Relaxed structures: Pnnm FeAs2(001) on P63/mmc MoTe2(0001)

2 cells of FeAs2(001) on 6 of MoTe2(0001), with [010] along [1-100]; the film is strained by +3.2% and +1.5% in the plane and −1.0% along its normal. The learned potential PET-MAD placed the film on the substrate, for up to three pairs of terminations. DFT then relaxed up to 6 Å on each side of the interface, with the rest of the substrate held and the rest of the film rigid, and the same atoms of each slab alone.

The interface (64 As, 32 Fe, 24 Mo and 48 Te atoms), relaxed in r2SCAN+rVV10:
168
Lattice="0 6.1415 0 -10.6375 0 0 0 0 64" pbc="T T F"
Te -8.87 1.024 7.673
Te -5.324 1.024 7.673
Te -1.778 1.024 7.673
Te -7.097 4.094 7.673
Te -3.551 4.094 7.673
Te -0.005 4.094 7.673
Mo -7.099 2.048 9.463
Mo -3.553 2.048 9.463
Mo -0.007 2.048 9.463
Mo -8.871 5.119 9.463
Mo -5.326 5.119 9.463
Mo -1.78 5.119 9.463
Te -8.87 1.024 11.257
Te -5.325 1.024 11.257
Te -1.779 1.024 11.257
Te -7.098 4.094 11.257
Te -3.552 4.094 11.257
Te -0.006 4.094 11.257
Te -7.092 2.047 14.735
Te -3.546 2.047 14.735
Te 0 2.047 14.735
Te -8.865 5.118 14.735
Te -5.319 5.118 14.735
Te -1.773 5.118 14.735
Mo -8.865 1.024 16.53
Mo -5.319 1.024 16.53
Mo -1.773 1.024 16.53
Mo -7.092 4.094 16.53
Mo -3.546 4.094 16.53
Mo 0 4.094 16.53
Te -7.092 2.047 18.326
Te -3.546 2.047 18.326
Te 0 2.047 18.326
Te -8.865 5.118 18.326
Te -5.319 5.118 18.326
Te -1.773 5.118 18.326
Te -8.865 1.024 21.855
Te -5.319 1.024 21.855
Te -1.773 1.024 21.855
Te -7.092 4.094 21.855
Te -3.546 4.094 21.855
Te 0 4.094 21.855
Mo -7.092 2.047 23.65
Mo -3.546 2.047 23.65
Mo 0 2.047 23.65
Mo -8.865 5.118 23.65
Mo -5.319 5.118 23.65
Mo -1.773 5.118 23.65
Te -8.865 1.024 25.445
Te -5.319 1.024 25.445
Te -1.773 1.024 25.445
Te -7.092 4.094 25.445
Te -3.546 4.094 25.445
Te 0 4.094 25.445
Te -9.003 5.059 28.899
Te -7.223 2.012 28.989
Te -3.695 2.04 29.012
Te -0.173 1.986 28.975
Te -5.436 5.084 29.02
Te -1.949 5.059 29.039
Mo -9.027 0.907 30.727
Mo -5.441 0.993 30.795
Mo -1.961 0.979 30.793
Mo -7.271 4.114 30.76
Mo -0.09 4.07 30.75
Mo -3.719 4.035 30.87
Te -7.29 2.013 32.444
Te -0.129 2.004 32.469
Te -9.022 5.074 32.617
Te -5.537 5.129 32.643
Te -1.842 5.066 32.618
Te -3.714 1.996 32.66
Fe -6.491 5.072 35.093
Fe -1.306 5.092 35.105
As -7.431 1.114 35.217
As -2.222 1.139 35.221
As -5.568 2.841 35.178
As -0.369 2.934 35.216
As -10.18 5.938 36.32
As -8.246 4.245 36.39
As -2.972 4.22 36.398
As -4.838 5.895 36.448
Fe -9.213 2.018 36.472
Fe -3.904 1.991 36.585
As -7.507 1.151 37.936
As -5.631 2.842 37.946
As -0.297 2.855 37.936
Fe -6.579 5.066 37.912
Fe -1.23 5.072 37.907
As -2.171 1.15 37.954
Fe -9.22 1.999 39.306
Fe -3.901 2 39.34
As -8.284 4.237 39.312
As -2.95 4.237 39.305
As -10.172 5.903 39.294
As -4.852 5.905 39.319
As -7.505 1.163 40.749
As -2.187 1.163 40.749
As -5.614 2.84 40.749
As -0.296 2.84 40.749
Fe -6.566 5.069 40.751
Fe -1.247 5.069 40.751
Fe -9.22 2 42.167
Fe -3.901 2 42.167
As -8.278 4.227 42.168
As -2.96 4.227 42.168
As -10.169 5.906 42.167
As -4.851 5.906 42.167
As -7.505 1.163 43.585
As -2.187 1.163 43.585
As -5.614 2.84 43.585
As -0.296 2.84 43.585
Fe -6.566 5.069 43.586
Fe -1.247 5.069 43.586
Fe -9.22 2 45.003
Fe -3.901 2 45.003
As -8.278 4.227 45.004
As -2.96 4.227 45.004
As -10.169 5.906 45.003
As -4.851 5.906 45.003
As -7.505 1.163 46.421
As -2.187 1.163 46.421
As -5.614 2.84 46.421
As -0.296 2.84 46.421
Fe -6.566 5.069 46.422
Fe -1.247 5.069 46.422
Fe -9.22 2 47.838
Fe -3.901 2 47.838
As -8.278 4.227 47.84
As -2.96 4.227 47.84
As -10.169 5.906 47.839
As -4.851 5.906 47.839
As -7.505 1.163 49.256
As -2.187 1.163 49.256
As -5.614 2.84 49.257
As -0.296 2.84 49.257
Fe -6.566 5.069 49.258
Fe -1.247 5.069 49.258
Fe -9.22 2 50.674
Fe -3.901 2 50.674
As -8.278 4.227 50.675
As -2.96 4.227 50.675
As -10.169 5.906 50.674
As -4.851 5.906 50.674
As -7.504 1.164 52.093
As -2.186 1.164 52.093
As -5.614 2.833 52.094
As -0.295 2.833 52.094
Fe -6.563 5.069 52.085
Fe -1.245 5.069 52.085
Fe -9.218 2 53.459
Fe -3.899 2 53.459
As -8.286 4.224 53.496
As -2.967 4.224 53.496
As -10.155 5.916 53.495
As -4.837 5.916 53.495
Fe -6.558 5.068 54.947
Fe -1.24 5.068 54.947
As -7.489 1.145 54.962
As -2.17 1.145 54.962
As -5.627 2.85 54.96
As -0.308 2.85 54.96
Fe -9.218 1.995 56.134
Fe -3.899 1.995 56.134
As -8.317 4.142 56.256
As -2.999 4.142 56.256
As -10.11 5.982 56.253
As -4.792 5.982 56.253

The strained slab of Pnnm FeAs2(001) alone (64 As and 32 Fe atoms), relaxed in r2SCAN+rVV10:
96
Lattice="0 6.1415 0 -10.6375 0 0 0 0 34.56" pbc="T T F"
As -7.555 1.072 6.694
As -2.236 1.072 6.694
As -5.774 2.905 6.693
As -0.455 2.906 6.693
Fe -6.663 5.06 6.791
Fe -1.345 5.06 6.791
Fe -9.323 1.989 8.044
Fe -4.005 1.989 8.044
As -8.368 4.208 8.022
As -3.049 4.208 8.022
As -10.278 5.911 8.023
As -4.959 5.911 8.023
As -7.607 1.142 9.474
As -2.289 1.143 9.474
As -5.722 2.835 9.473
As -0.403 2.835 9.473
Fe -6.664 5.06 9.508
Fe -1.345 5.06 9.508
Fe -9.323 1.99 10.889
Fe -4.005 1.99 10.889
As -8.379 4.22 10.891
As -3.06 4.22 10.891
As -10.27 5.9 10.893
As -4.951 5.9 10.893
As -7.607 1.153 12.315
As -2.288 1.153 12.315
As -5.716 2.83 12.315
As -0.397 2.83 12.315
Fe -6.667 5.059 12.316
Fe -1.349 5.059 12.316
Fe -9.321 1.99 13.733
Fe -4.003 1.99 13.733
As -8.38 4.217 13.734
As -3.061 4.217 13.734
As -10.271 5.896 13.733
As -4.952 5.896 13.733
As -7.607 1.153 15.151
As -2.288 1.153 15.151
As -5.716 2.83 15.151
As -0.397 2.83 15.151
Fe -6.667 5.059 15.152
Fe -1.349 5.059 15.152
Fe -9.321 1.99 16.569
Fe -4.003 1.99 16.569
As -8.38 4.217 16.57
As -3.061 4.217 16.57
As -10.271 5.896 16.569
As -4.952 5.896 16.569
As -7.607 1.153 17.987
As -2.288 1.153 17.987
As -5.716 2.83 17.987
As -0.397 2.83 17.987
Fe -6.667 5.059 17.988
Fe -1.349 5.059 17.988
Fe -9.321 1.99 19.404
Fe -4.003 1.99 19.404
As -8.38 4.217 19.405
As -3.061 4.217 19.405
As -10.271 5.896 19.404
As -4.952 5.896 19.404
As -7.607 1.153 20.822
As -2.288 1.153 20.822
As -5.716 2.83 20.823
As -0.397 2.83 20.823
Fe -6.667 5.059 20.824
Fe -1.349 5.059 20.824
Fe -9.321 1.99 22.24
Fe -4.003 1.99 22.24
As -8.38 4.217 22.241
As -3.061 4.217 22.241
As -10.271 5.896 22.24
As -4.952 5.896 22.24
As -7.606 1.154 23.659
As -2.287 1.154 23.659
As -5.716 2.823 23.66
As -0.397 2.823 23.66
Fe -6.665 5.059 23.651
Fe -1.346 5.059 23.651
Fe -9.319 1.99 25.025
Fe -4.001 1.99 25.025
As -8.387 4.214 25.062
As -3.069 4.214 25.062
As -10.257 5.906 25.061
As -4.938 5.906 25.061
As -7.59 1.135 26.527
As -2.272 1.135 26.527
As -5.728 2.841 26.526
As -0.41 2.841 26.526
Fe -6.66 5.058 26.513
Fe -1.341 5.058 26.513
Fe -9.32 1.985 27.7
Fe -4.001 1.985 27.7
As -8.419 4.132 27.822
As -3.1 4.132 27.822
As -10.212 5.972 27.819
As -4.893 5.972 27.819
